Relaxed structures from a DFT study of gaseous In(iPr)3; name: triisopropylindium

They can include metastable forms and fragments. An ion may have rearranged or come apart. Learned potentials proposed many of the starting structures.

The neutral form of In(iPr)3 (9 C, 21 H and 1 In atoms, singlet), relaxed in ωB97X-D3(BJ):
31
pbc="F F F"
In 0.418 -0.245 0.149
C -1.178 -2.483 1.572
C -0.839 -1.001 1.748
C -2.107 -0.137 1.803
H -0.277 -3.12 1.586
H -1.689 -2.67 0.612
H -1.85 -2.849 2.371
H -0.294 -0.869 2.699
H -2.682 -0.194 0.86
H -2.791 -0.465 2.608
H -1.879 0.927 1.983
C -1.08 -1.06 -2.354
C 0.338 -1.22 -1.788
C 1.396 -0.693 -2.76
H -1.846 -1.485 -1.683
H -1.338 0.002 -2.514
H -1.189 -1.562 -3.334
H 0.516 -2.297 -1.618
H 1.28 0.391 -2.934
H 2.42 -0.851 -2.384
H 1.328 -1.186 -3.749
C 1.651 1.976 1.902
C 1.508 1.61 0.422
C 0.796 2.719 -0.365
H 2.209 1.211 2.467
H 2.182 2.938 2.038
H 0.666 2.081 2.389
H 2.514 1.475 -0.013
H -0.235 2.88 -0.002
H 0.731 2.489 -1.442
H 1.319 3.689 -0.268

The cation of In(iPr)3 (9 C, 21 H and 1 In atoms, charge +1, doublet), relaxed in ωB97X-D3(BJ):
31
pbc="F F F"
In -0.006 0.201 0.619
C -0.982 -2.493 1.625
C -1.402 -1.022 1.659
C -2.811 -0.789 1.103
H 0.019 -2.661 2.054
H -0.989 -2.902 0.601
H -1.693 -3.098 2.212
H -1.356 -0.655 2.698
H -2.897 -1.096 0.048
H -3.541 -1.391 1.67
H -3.13 0.263 1.179
C -0.267 0.119 -2.626
C -0.105 -0.962 -1.607
C 1.196 -1.696 -1.484
H -1.184 0.71 -2.477
H 0.603 0.791 -2.669
H -0.359 -0.347 -3.628
H -1.01 -1.533 -1.354
H 2.066 -1.021 -1.517
H 1.25 -2.328 -0.582
H 1.302 -2.387 -2.345
C 2.314 1.961 1.383
C 1.384 1.747 0.184
C 0.622 3.018 -0.21
H 2.89 1.057 1.64
H 3.043 2.757 1.156
H 1.761 2.28 2.282
H 1.972 1.39 -0.677
H -0.008 3.393 0.613
H -0.021 2.873 -1.093
H 1.336 3.823 -0.457

The anion of In(iPr)3 (9 C, 21 H and 1 In atoms, charge -1, doublet), relaxed in ωB97X-D3(BJ):
31
pbc="F F F"
In -0.699 0.719 -0.331
C -0.301 -1.516 1.785
C -1.419 -0.556 1.367
C -2.71 -1.319 1.071
H 0.61 -0.975 2.093
H -0.009 -2.182 0.953
H -0.594 -2.175 2.634
H -1.613 0.135 2.209
H -2.591 -1.997 0.207
H -3.041 -1.949 1.928
H -3.539 -0.634 0.823
C -0.566 -1.772 -2.291
C 0.306 -0.601 -1.837
C 0.821 0.193 -3.037
H -0.873 -2.408 -1.443
H -1.494 -1.415 -2.774
H -0.052 -2.429 -3.028
H 1.181 -1.013 -1.295
H -0.014 0.654 -3.595
H 1.488 1.018 -2.729
H 1.386 -0.437 -3.761
C 2.254 1.407 0.481
C 0.881 2.084 0.498
C 0.522 2.547 1.91
H 2.556 1.111 -0.538
H 3.059 2.058 0.889
H 2.257 0.484 1.09
H 0.927 2.973 -0.159
H 0.427 1.689 2.601
H -0.446 3.078 1.932
H 1.286 3.228 2.348
